Relaxed structures from a DFT study of atomic N adsorbed on amorphous Al2O3 with 7.2 F per nm²

They can include metastable forms and reference structures, such as a clean host or a free molecule. Learned potentials proposed many of the starting structures, and made any amorphous part.

A slab (Al36F8H6NO53, net moment 3 μB), relaxed in r2SCAN+rVV10 with the first 52 atoms held:
104
Lattice="10.3634 0 0 -0.0736 10.699 0 0 0 28" pbc="T T F"
H 0.559 4.656 5
H 9.607 0.713 5.199
H 5.632 10.403 5.731
O 0.467 5.129 5.829
O 9.748 10.666 5.761
H 9.216 6.821 6.071
O 5.081 10.394 6.52
H 5.85 3.325 6.611
H 1.074 0.032 6.696
O 8.667 6.339 6.703
O 9.895 2.857 6.856
O 7.309 9.059 6.923
O 7.394 1.112 7.008
O 5.21 2.731 7.013
O 2.407 3.369 7.13
Al 9.449 4.684 7.081
Al 1.776 5.05 7.104
O 2.843 6.349 7.106
Al 8.641 10.293 7.097
O 1.708 0.529 7.281
Al 1.059 2.227 7.485
Al 5.694 1.061 7.626
O 7.882 4.029 7.639
O 9.609 8.793 7.656
Al 8.473 2.212 7.85
Al 5.698 9.097 7.78
Al 8.071 7.673 7.858
O 3.776 9.044 8.201
Al 3.864 3.176 8.336
O 0.419 4.942 8.326
O 9.387 0.712 8.424
Al 3.141 7.388 8.432
O 4.031 1.361 8.509
O 6.329 7.542 8.528
Al 2.936 10.63 8.5
O 5.972 10.427 8.972
Al 6.879 4.149 9.114
O 0.801 2.328 9.245
O 5.134 4.168 9.174
Al 10.305 8.272 9.16
O 1.593 7.613 9.329
O 9.011 7.104 9.36
O 7.605 2.534 9.503
O 2.728 4.054 9.619
Al 0.226 0.58 9.739
O 4.096 6.629 9.674
Al 0.954 4.024 9.782
O 1.936 10.629 9.955
O 7.274 5.504 10.122
Al 5.875 6.843 10.183
O 9.971 9.604 10.252
Al 4.009 4.947 10.604
Al 8.879 5.925 10.686
Al 5.997 10.053 10.655
O 10.073 4.59 10.909
Al 8.148 1.808 11.016
Al 1.949 7.356 11.118
O 6.318 8.34 11.238
O 9.832 1.233 11.252
O 7.107 0.486 11.51
Al 2.823 10.468 11.504
O 2.513 5.756 11.616
O 4.571 10.535 11.611
O 5.22 5.678 11.658
O 0.24 7.445 11.714
Al 9.822 9.098 11.881
O 8.053 3.173 12.12
O 2.544 8.761 12.136
O 2.27 1.192 12.433
O 5.239 2.401 12.352
O 8.557 5.809 12.526
Al 9.533 4.194 12.7
Al 0.376 1.157 12.819
F 0.481 2.97 12.897
O 8.674 8.365 12.936
O 0.478 10.065 12.91
Al 5.79 0.631 12.965
Al 6.921 8.415 13.011
Al 3.611 2.229 13.063
Al 6.666 3.067 13.233
Al 2.125 5.103 13.217
Al 5.163 5.795 13.374
Al 9.841 6.907 13.379
O 3.187 3.819 13.497
O 0.46 5.388 13.496
Al 1.738 9.125 13.742
O 6.425 6.947 13.846
O 6.55 9.931 13.753
F 4.288 0.926 14.056
O 9.486 1.234 14.108
O 6.829 1.607 14.133
O 6.173 4.534 14.056
Al 7.657 5.556 14.169
N 3.47 6.383 14.16
F 0.71 7.85 14.325
O 8.67 4.023 14.399
Al 7.937 0.355 14.73
O 3.272 7.488 14.655
F 8.854 6.611 14.908
F 2.39 10.011 14.949
Al 9.365 2.623 15.245
F 8.398 9.793 15.671
F 0.453 3.025 15.92
F 8.266 1.717 16.212
